Relaxed crystal structures

Sr3Sc2O5Br2 (I4/mmm), relaxed in r2SCAN:
{"group": "I4/mmm", "cell": {"a": 4.122, "c": 25.231}, "sites": [["Sr", "2a", 0, 0, 0], ["Sr", "4e", 0, 0, 0.1478], ["Sc", "4e", 0, 0, 0.422], ["O", "2b", 0, 0, 0.5], ["O", "8g", 0, 0.5, 0.0879], ["Br", "4e", 0, 0, 0.2999]]}
